Relaxed structures: P63/mmc Tl(10-10) on I4mm Pb2ZrTiO6(110) [perovskite (100)]

5 cells of Tl(10-10) on 3 of Pb2ZrTiO6(110), with [0001] along [1-11]; the film is strained by +4.7% and −1.5% in the plane and −1.7% along its normal. The learned potential PET-MAD placed the film on the substrate, for up to three pairs of terminations. DFT then relaxed up to 6 Å on each side of the interface, with the rest of the substrate held and the rest of the film rigid, and the same atoms of each slab alone.

The interface (O90Pb30Ti15Tl40Zr15), relaxed in r2SCAN+rVV10:
190
Lattice="5.7721 0 0 -0.5305 17.3081 0 0 0 44.8" pbc="T T F"
Pb 1.295 1.424 7.281
O 4.802 1.56 7.252
Pb 1.118 7.194 7.281
O 4.625 7.33 7.252
Pb 0.941 12.963 7.281
O 4.448 13.099 7.252
O 1.714 3.699 7.382
Pb 4.099 3.858 7.351
O 1.538 9.468 7.382
Pb 3.922 9.628 7.351
O 1.361 15.238 7.382
Pb 3.746 15.397 7.351
O -0.028 5.157 9.143
O -0.205 10.926 9.143
O -0.382 16.696 9.143
Zr 4.496 1.129 9.246
Ti 1.473 4.09 9.203
O 2.815 5.531 9.17
Zr 4.319 6.898 9.246
Ti 1.296 9.859 9.203
O 2.638 11.301 9.17
Zr 4.143 12.668 9.246
Ti 1.119 15.628 9.203
O 2.462 17.07 9.17
O 0.628 2.261 9.347
O 3.434 2.858 9.302
O 0.451 8.031 9.347
O 3.257 8.627 9.302
O 0.274 13.8 9.347
O 3.08 14.397 9.302
O 1.745 3.916 11.214
O 1.569 9.685 11.214
O 1.392 15.454 11.214
O 4.719 1.111 11.335
Pb 4.185 4.093 11.307
O 4.542 6.881 11.335
Pb 4.008 9.862 11.307
O 4.365 12.65 11.335
Pb 3.832 15.631 11.307
Pb 1.432 1.33 11.36
Pb 1.255 7.1 11.36
Pb 1.079 12.869 11.36
Ti 4.495 1.239 13.293
O 0.276 2.449 13.293
O 3.178 2.515 13.293
Zr 1.508 4.136 13.293
O 3.156 5.418 13.293
O 0.105 5.496 13.293
Ti 4.318 7.008 13.293
O 0.1 8.218 13.293
O 3.002 8.285 13.293
Zr 1.331 9.905 13.293
O 2.979 11.188 13.293
O -0.072 11.265 13.293
Ti 4.141 12.778 13.293
O -0.077 13.988 13.293
O 2.825 14.054 13.293
Zr 1.154 15.675 13.293
O -0.248 17.035 13.293
O 2.802 16.957 13.293
O 4.691 1.049 15.243
O 4.514 6.818 15.243
O 4.337 12.588 15.243
Pb 1.448 1.395 15.302
Pb 4.246 4.279 15.302
Pb 1.271 7.164 15.302
Pb 4.069 10.049 15.302
Pb 1.094 12.933 15.302
Pb 3.892 15.818 15.302
O 1.716 3.933 15.361
O 1.539 9.703 15.361
O 1.363 15.472 15.361
Zr 4.482 1.251 17.311
O 0.358 2.533 17.311
O 3.08 2.611 17.311
Ti 1.52 4.124 17.311
O 3.074 5.334 17.311
O 0.204 5.4 17.311
Zr 4.305 7.02 17.311
O 0.182 8.303 17.311
O 2.903 8.38 17.311
Ti 1.343 9.893 17.311
O 2.897 11.103 17.311
O 0.027 11.169 17.311
Zr 4.128 12.79 17.311
O 0.005 14.072 17.311
O 2.726 14.15 17.311
Ti 1.167 15.662 17.311
O -0.15 16.939 17.311
O 2.72 16.872 17.311
Pb 1.448 1.395 19.321
O 1.716 3.933 19.262
Pb 4.246 4.279 19.321
Pb 1.271 7.164 19.321
O 1.539 9.703 19.262
Pb 4.069 10.049 19.321
Pb 1.094 12.933 19.321
O 1.363 15.472 19.262
Pb 3.892 15.818 19.321
O 4.691 1.049 19.38
O 4.514 6.818 19.38
O 4.337 12.588 19.38
Ti 4.51 1.264 21.323
O 0.26 2.446 21.306
O 3.183 2.506 21.334
Zr 1.53 4.097 21.324
O 3.144 5.448 21.295
Ti 4.271 6.997 21.305
O 0.101 8.21 21.282
O 2.969 8.26 21.291
Zr 1.333 9.932 21.294
O 2.949 11.22 21.333
Ti 4.165 12.795 21.334
O -0.087 14.001 21.291
O 2.882 14.108 21.318
Zr 1.173 15.643 21.299
O 2.807 16.955 21.293
O 0.173 5.532 21.395
O -0.115 11.24 21.376
O -0.29 16.961 21.377
Pb 1.226 7.019 23.111
Pb 4.046 15.797 23.139
O 4.597 0.997 23.335
O 4.491 6.982 23.327
O 4.271 12.667 23.33
O 1.713 3.995 23.401
O 1.44 9.602 23.362
Pb 4.197 10.131 23.443
O 1.409 15.578 23.386
Pb 1.639 1.399 23.618
Pb 4.293 4.097 23.724
Pb 1.258 12.776 23.707
O 3.135 2.558 25.227
Ti 1.476 4.221 25.235
Ti 1.355 9.788 25.162
O 0.025 11.194 25.176
O 2.795 11.195 25.193
Ti 1.237 15.672 25.175
Zr 4.569 1.124 25.333
O 0.304 2.625 25.274
O 0.157 5.446 25.304
Zr 4.287 7.088 25.29
Zr 4.169 12.817 25.333
O -0.018 14.15 25.345
O -0.089 16.986 25.327
O 3.021 5.386 25.377
O 2.683 14.123 25.369
O 0.089 8.416 25.532
O 2.851 8.444 25.461
O 2.661 16.911 25.523
Tl 1.547 7.273 27.682
Tl 1.78 0.465 27.866
Tl 1.381 14.113 27.961
Tl 1.52 10.852 28.093
Tl 1.703 3.779 28.224
Tl 4.246 15.895 28.445
Tl 4.557 5.462 28.517
Tl 4.468 9.03 28.543
Tl 4.672 2.105 28.698
Tl 4.387 12.425 28.754
Tl 1.743 9.009 30.741
Tl 1.577 16.01 30.717
Tl 1.874 5.653 30.78
Tl 2.022 2.131 30.878
Tl 1.692 12.522 30.867
Tl 4.942 0.378 31.575
Tl 4.835 3.892 31.598
Tl 4.686 7.309 31.567
Tl 4.603 10.742 31.609
Tl 4.509 14.282 31.567
Tl 1.964 0.405 33.63
Tl 1.858 3.866 33.63
Tl 1.752 7.328 33.63
Tl 1.646 10.79 33.63
Tl 1.54 14.251 33.63
Tl 4.794 2.141 34.543
Tl 4.688 5.603 34.543
Tl 4.581 9.065 34.543
Tl 4.475 12.526 34.543
Tl 4.369 15.988 34.543
Tl 1.908 2.123 36.612
Tl 1.802 5.585 36.612
Tl 1.696 9.047 36.612
Tl 1.59 12.508 36.612
Tl 1.484 15.97 36.612
Tl 4.848 0.404 37.491
Tl 4.742 3.865 37.491
Tl 4.636 7.327 37.491
Tl 4.53 10.789 37.491
Tl 4.424 14.25 37.491

The strained slab of P63/mmc Tl(10-10) alone (Tl40), relaxed in r2SCAN+rVV10:
40
Lattice="5.7721 0 0 -0.5305 17.3081 0 0 0 23.04" pbc="T T F"
Tl 2.224 0.379 6.736
Tl 2.122 3.84 6.732
Tl 2.008 7.3 6.736
Tl 1.897 10.763 6.744
Tl 1.792 14.225 6.743
Tl 5.07 2.048 7.506
Tl 4.963 5.507 7.509
Tl 4.852 8.967 7.505
Tl 4.744 12.431 7.508
Tl 4.64 15.896 7.506
Tl 2.209 2.175 9.606
Tl 2.102 5.632 9.606
Tl 1.998 9.092 9.609
Tl 1.894 12.558 9.612
Tl 1.786 16.023 9.609
Tl 5.164 0.392 10.487
Tl 5.056 3.852 10.489
Tl 4.95 7.313 10.488
Tl 4.846 10.775 10.486
Tl 4.742 14.239 10.486
Tl 2.299 0.491 12.5
Tl 2.193 3.953 12.5
Tl 2.087 7.414 12.5
Tl 1.98 10.876 12.5
Tl 1.874 14.337 12.5
Tl 5.128 2.228 13.413
Tl 5.022 5.689 13.413
Tl 4.916 9.151 13.413
Tl 4.81 12.613 13.413
Tl 4.704 16.074 13.413
Tl 2.243 2.21 15.482
Tl 2.137 5.671 15.482
Tl 2.031 9.133 15.482
Tl 1.925 12.595 15.482
Tl 1.819 16.056 15.482
Tl 5.183 0.49 16.361
Tl 5.077 3.952 16.361
Tl 4.971 7.413 16.361
Tl 4.865 10.875 16.361
Tl 4.758 14.336 16.361

The interface (O90Pb30Ti15Tl40Zr15), relaxed in r2SCAN+rVV10:
190
Lattice="5.7721 0 0 -0.5305 17.3081 0 0 0 44.8" pbc="T T F"
O 0.216 2.483 7.16
O 3.178 2.519 7.247
Zr 1.514 4.131 7.243
O 0.097 5.491 7.224
O 3.113 5.479 7.168
O 0.039 8.253 7.16
O 3.001 8.288 7.247
Zr 1.337 9.9 7.243
O 2.937 11.248 7.168
O -0.08 11.26 7.224
O -0.137 14.022 7.16
O 2.824 14.058 7.247
Zr 1.161 15.67 7.243
O -0.257 17.029 7.224
O 2.76 17.018 7.168
Ti 4.5 1.241 7.344
Ti 4.323 7.01 7.344
Ti 4.146 12.78 7.344
Pb 1.519 1.359 9.036
Pb 4.305 4.229 9.011
Pb 1.342 7.129 9.036
Pb 4.128 9.998 9.011
Pb 1.165 12.898 9.036
Pb 3.951 15.767 9.011
O 4.66 1.079 9.139
O 4.483 6.848 9.139
O 4.306 12.617 9.139
O 1.671 3.965 9.191
O 1.494 9.734 9.191
O 1.317 15.503 9.191
Zr 4.483 1.246 11.22
O 0.354 2.541 11.209
O 3.076 2.59 11.171
Ti 1.515 4.126 11.211
O 3.079 5.32 11.205
O 0.221 5.396 11.195
Zr 4.306 7.015 11.22
O 0.177 8.31 11.209
O 2.899 8.36 11.171
Ti 1.338 9.896 11.211
O 2.903 11.089 11.205
O 0.044 11.165 11.195
Zr 4.13 12.784 11.22
O 0 14.079 11.209
O 2.722 14.129 11.171
Ti 1.162 15.665 11.211
O -0.133 16.935 11.195
O 2.726 16.858 11.205
O 1.716 3.933 13.136
O 1.539 9.703 13.136
O 1.363 15.472 13.136
Pb 1.448 1.395 13.195
Pb 4.246 4.279 13.195
Pb 1.271 7.164 13.195
Pb 4.069 10.049 13.195
Pb 1.094 12.933 13.195
Pb 3.892 15.818 13.195
O 4.691 1.049 13.254
O 4.514 6.818 13.254
O 4.337 12.588 13.254
Ti 4.495 1.239 15.204
O 0.276 2.449 15.204
O 3.178 2.515 15.204
Zr 1.508 4.136 15.204
O 3.156 5.418 15.204
O 0.105 5.496 15.204
Ti 4.318 7.008 15.204
O 0.1 8.218 15.204
O 3.002 8.285 15.204
Zr 1.331 9.905 15.204
O 2.979 11.188 15.204
O -0.072 11.265 15.204
Ti 4.141 12.778 15.204
O -0.077 13.988 15.204
O 2.825 14.054 15.204
Zr 1.154 15.675 15.204
O -0.248 17.035 15.204
O 2.802 16.957 15.204
O 4.691 1.049 17.154
Pb 1.448 1.395 17.213
Pb 4.246 4.279 17.213
O 4.514 6.818 17.154
Pb 1.271 7.164 17.213
Pb 4.069 10.049 17.213
O 4.337 12.588 17.154
Pb 1.094 12.933 17.213
Pb 3.892 15.818 17.213
O 1.716 3.933 17.272
O 1.539 9.703 17.272
O 1.363 15.472 17.272
Zr 4.482 1.251 19.223
O 0.358 2.533 19.223
O 3.08 2.611 19.223
Ti 1.52 4.124 19.223
O 3.074 5.334 19.223
O 0.204 5.4 19.223
Zr 4.305 7.02 19.223
O 0.182 8.303 19.223
O 2.903 8.38 19.223
Ti 1.343 9.893 19.223
O 2.897 11.103 19.223
O 0.027 11.169 19.223
Zr 4.128 12.79 19.223
O 0.005 14.072 19.223
O 2.726 14.15 19.223
Ti 1.167 15.662 19.223
O -0.15 16.939 19.223
O 2.72 16.872 19.223
Pb 1.494 1.407 21.172
O 1.674 3.91 21.182
Pb 4.378 4.328 21.206
Pb 1.329 7.179 21.159
O 1.489 9.675 21.172
Pb 4.22 10.104 21.208
Pb 1.154 12.952 21.159
O 1.32 15.447 21.182
Pb 4.036 15.88 21.217
O 4.712 1.032 21.298
O 4.514 6.794 21.293
O 4.345 12.57 21.295
O 0.308 8.018 23.143
O 0.5 2.252 23.173
O -0.089 5.21 23.19
O -0.262 10.984 23.186
O 0.14 13.786 23.155
O -0.429 16.746 23.2
Ti 4.532 1.289 23.298
Zr 1.615 4.13 23.267
O 2.986 5.634 23.314
Ti 4.354 7.063 23.272
O 3.195 8.496 23.327
Zr 1.448 9.9 23.257
O 2.806 11.412 23.303
Ti 4.182 12.821 23.277
O 3.025 14.257 23.344
Zr 1.272 15.665 23.271
O 2.639 17.172 23.31
O 3.382 2.735 23.352
O 4.902 1.049 25.132
Pb 4.608 4.422 25.086
O 4.721 6.835 25.132
Pb 4.476 10.174 25.113
O 4.555 12.578 25.14
Pb 4.284 15.954 25.109
Pb 1.221 7.314 25.248
Pb 1.066 13.038 25.218
Pb 1.382 1.549 25.283
O 1.21 3.83 25.297
O 1.028 9.575 25.257
O 0.875 15.324 25.29
Tl 3.895 13.298 27.767
Tl 4.074 6.59 27.861
Tl 4.19 2.878 28.107
Tl 1.305 4.602 28.106
Tl 0.949 15.168 28.213
Tl 3.724 16.927 28.234
Tl 3.787 9.922 28.345
Tl 1.094 8.156 28.736
Tl 0.998 11.623 28.654
Tl 1.374 1.225 28.823
Tl 4.393 4.786 30.748
Tl 4.085 15.085 30.804
Tl 4.234 8.159 30.939
Tl 4.132 11.758 30.904
Tl 4.449 1.313 30.983
Tl 1.536 3.074 31.638
Tl 1.423 6.42 31.617
Tl 1.224 13.443 31.596
Tl 1.295 9.95 31.67
Tl 1.101 16.81 31.667
Tl 4.368 3.034 33.693
Tl 4.262 6.496 33.693
Tl 4.156 9.957 33.693
Tl 4.05 13.419 33.693
Tl 3.944 16.881 33.693
Tl 1.532 1.309 34.606
Tl 1.426 4.771 34.606
Tl 1.319 8.233 34.606
Tl 1.213 11.694 34.606
Tl 1.107 15.156 34.606
Tl 4.418 1.291 36.675
Tl 4.312 4.753 36.675
Tl 4.206 8.215 36.675
Tl 4.1 11.676 36.675
Tl 3.994 15.138 36.675
Tl 1.48 3.033 37.554
Tl 1.374 6.495 37.554
Tl 1.268 9.956 37.554
Tl 1.162 13.418 37.554
Tl 1.056 16.88 37.554
